Relaxed surfaces of La2Cu7Al3 (P2/m)

Miller indices refer to the conventional cell with roughly a = 5.3 Å, b = 4.2 Å, c = 9.0 Å, beta = 90.6°. A slab's termination, or an adsorbate's site, needn't be the most stable one. Unless it was free, the lattice is the bulk crystal's, which may come from another functional.

A (010) slab (9 Al, 21 Cu and 6 La atoms), relaxed in r2SCAN with the first 18 atoms held:
36
Lattice="5.2506 0 0 -0.121 9.0233 0 0 0 26.0949" pbc="T T F"
Al 2.565 4.512 6.542
Al 3.98 2.224 6.565
Al 1.149 6.799 6.565
Cu 0 0 6.732
Cu 2.625 0 6.724
Cu -0.06 4.512 6.673
La 1.28 2.241 8.625
La 3.85 6.783 8.625
Cu 3.905 0.778 8.688
Cu 3.879 3.756 8.68
Cu 1.251 5.267 8.68
Cu 1.224 8.245 8.688
Cu 0 0 10.752
Cu 2.625 0 10.752
Al 3.966 2.199 10.752
Cu -0.06 4.512 10.752
Al 2.565 4.512 10.752
Al 1.164 6.824 10.752
Cu 3.885 0.752 12.81
Cu 3.875 3.751 12.821
Cu 1.255 5.272 12.821
Cu 1.245 8.271 12.81
La 1.284 2.24 12.884
La 3.846 6.783 12.884
Cu 0 0 14.797
Cu -0.06 4.512 14.808
Al 3.951 2.205 14.914
Al 1.179 6.818 14.914
Cu 2.625 0 14.959
Al 2.565 4.512 14.99
Cu 4.165 0.745 16.878
Cu 4.146 3.719 16.904
Cu 0.984 5.304 16.904
Cu 0.965 8.278 16.878
La 1.458 2.265 17.208
La 3.671 6.759 17.208

A (010) slab (9 Al, 21 Cu and 6 La atoms), relaxed in r2SCAN with the first 18 atoms held:
36
Lattice="5.2506 0 0 -0.121 9.0233 0 0 0 26.0949" pbc="T T F"
La 1.452 2.265 6.384
La 3.678 6.758 6.384
Cu 4.15 0.749 6.699
Cu 4.132 3.72 6.678
Cu 0.997 5.304 6.678
Cu 0.979 8.274 6.699
Cu 2.625 0 8.629
Al 2.565 4.512 8.61
Al 3.96 2.207 8.673
Al 1.169 6.816 8.673
Cu 0 0 8.763
Cu -0.06 4.512 8.759
Cu 3.927 0.741 10.752
La 1.3 2.235 10.752
Cu 3.922 3.755 10.752
Cu 1.208 5.268 10.752
La 3.83 6.788 10.752
Cu 1.202 8.282 10.752
Cu 0 0 12.843
Cu 2.625 0 12.829
Al 3.965 2.208 12.828
Cu -0.06 4.512 12.834
Al 2.565 4.512 12.824
Al 1.165 6.815 12.828
Cu 3.901 0.783 14.892
Cu 3.875 3.758 14.902
Cu 1.254 5.265 14.902
Cu 1.229 8.24 14.892
La 1.278 2.241 14.958
La 3.852 6.782 14.958
Cu 0 0 16.844
Cu 2.625 0 16.857
Cu -0.06 4.512 16.907
Al 3.981 2.225 17.017
Al 2.565 4.512 17.043
Al 1.149 6.799 17.017

A (010) slab with O added as an adsorbate (18 Al, 42 Cu, 12 La and 1 O atoms), relaxed in r2SCAN with the first 36 atoms held:
73
Lattice="5.1296 9.0233 0 -10.5011 0 0 0 0 26.0949" pbc="T T F"
La -9.049 2.265 6.384
La -3.799 2.265 6.384
La -1.573 6.758 6.384
La 3.678 6.758 6.384
Cu -6.351 0.749 6.699
Cu -1.1 0.749 6.699
Cu -6.369 3.72 6.678
Cu -1.118 3.72 6.678
Cu -4.253 5.304 6.678
Cu 0.997 5.304 6.678
Cu -4.271 8.274 6.699
Cu 0.979 8.274 6.699
Cu -7.876 0 8.629
Cu -2.625 0 8.629
Al -2.686 4.512 8.61
Al 2.565 4.512 8.61
Al -6.541 2.207 8.673
Al -1.29 2.207 8.673
Al -4.081 6.816 8.673
Al 1.169 6.816 8.673
Cu -5.251 0 8.763
Cu 0 0 8.763
Cu -5.311 4.512 8.759
Cu -0.06 4.512 8.759
Cu -6.574 0.741 10.752
Cu -1.323 0.741 10.752
La -9.201 2.235 10.752
La -3.951 2.235 10.752
Cu -6.579 3.755 10.752
Cu -1.329 3.755 10.752
Cu -4.043 5.268 10.752
Cu 1.208 5.268 10.752
La -1.421 6.788 10.752
La 3.83 6.788 10.752
Cu -4.048 8.282 10.752
Cu 1.202 8.282 10.752
Al -6.537 2.21 12.82
Al -1.28 2.197 12.818
Al -7.918 4.523 12.836
Cu -5.311 4.516 12.838
Al -2.688 4.518 12.808
Cu -0.067 4.5 12.809
Al -4.11 6.811 12.829
Al 1.187 6.814 12.835
Cu -5.377 9.01 12.848
Cu -2.747 9.017 12.837
Cu -0.122 9.021 12.836
Cu 2.526 9.009 12.833
Cu -6.586 0.796 14.886
Cu -1.32 0.751 14.902
La -9.214 2.24 14.941
La -3.971 2.241 14.903
Cu -6.605 3.743 14.929
Cu -1.407 3.722 14.858
Cu 1.195 5.224 14.864
Cu -3.991 5.301 14.904
La -1.382 6.78 14.923
Cu -4.038 8.219 14.897
Cu 1.231 8.263 14.887
La 3.813 6.753 15.134
Cu -2.724 0.202 16.836
Cu -0.099 4.46 16.836
Cu -2.701 9.015 16.838
Cu -0.119 9.018 16.841
Cu -10.427 0.033 16.865
Cu -5.155 4.384 16.896
Al -6.48 2.21 17.034
Al -1.24 2.216 17.01
Al 2.513 4.426 17.025
Al -2.632 4.517 17.023
Al -4.01 6.809 17.037
Al 1.071 6.794 16.992
O 2.691 6.168 17.371

A (010) slab with O added as an adsorbate (18 Al, 42 Cu, 12 La and 1 O atoms), relaxed in r2SCAN with the first 36 atoms held:
73
Lattice="5.1296 9.0233 0 -10.5011 0 0 0 0 26.0949" pbc="T T F"
Al -2.686 4.512 6.542
Al 2.565 4.512 6.542
Al -6.521 2.224 6.565
Al -1.27 2.224 6.565
Al -4.101 6.799 6.565
Al 1.149 6.799 6.565
Cu -7.876 0 6.724
Cu -5.251 0 6.732
Cu -2.625 0 6.724
Cu 0 0 6.732
Cu -5.311 4.512 6.673
Cu -0.06 4.512 6.673
La -9.221 2.241 8.625
La -3.971 2.241 8.625
La -1.401 6.783 8.625
La 3.85 6.783 8.625
Cu -6.596 0.778 8.688
Cu -1.345 0.778 8.688
Cu -6.622 3.756 8.68
Cu -1.372 3.756 8.68
Cu -4 5.267 8.68
Cu 1.251 5.267 8.68
Cu -4.026 8.245 8.688
Cu 1.224 8.245 8.688
Cu -7.876 0 10.752
Cu -5.251 0 10.752
Cu -2.625 0 10.752
Cu 0 0 10.752
Al -6.535 2.199 10.752
Al -1.285 2.199 10.752
Cu -5.311 4.512 10.752
Al -2.686 4.512 10.752
Cu -0.06 4.512 10.752
Al 2.565 4.512 10.752
Al -4.087 6.824 10.752
Al 1.164 6.824 10.752
Cu -6.532 0.759 12.785
Cu -1.293 0.769 12.815
Cu -6.597 3.748 12.827
Cu -1.37 3.738 12.83
Cu -4.025 5.276 12.827
Cu 1.249 5.286 12.83
Cu -4.09 8.265 12.785
Cu 1.171 8.256 12.814
La -9.202 2.249 12.883
La -3.922 2.24 12.876
La -1.42 6.775 12.883
La 3.801 6.784 12.875
Cu -10.458 0.034 14.844
Cu -7.876 0 14.773
Cu -2.626 0 14.809
Cu -5.311 4.512 14.835
Cu -0.061 4.512 14.787
Cu -0.164 8.99 14.845
Al -6.522 2.194 14.89
Al -4.101 6.831 14.891
Al -1.281 2.206 14.991
Al -7.93 4.505 15.003
Al -2.692 4.52 15.004
Al 1.16 6.819 14.991
Cu -1.314 0.456 16.834
Cu 1.192 8.57 16.835
Cu -6.348 3.621 16.902
Cu -1.106 3.873 16.91
Cu 0.985 5.154 16.91
Cu -4.273 5.404 16.902
Cu -6.146 0.967 16.967
Cu -4.474 8.06 16.967
La -9.003 1.963 17.23
La -1.618 7.063 17.228
La 3.567 6.589 17.347
La -3.686 2.437 17.351
O -7.875 0.002 17.707
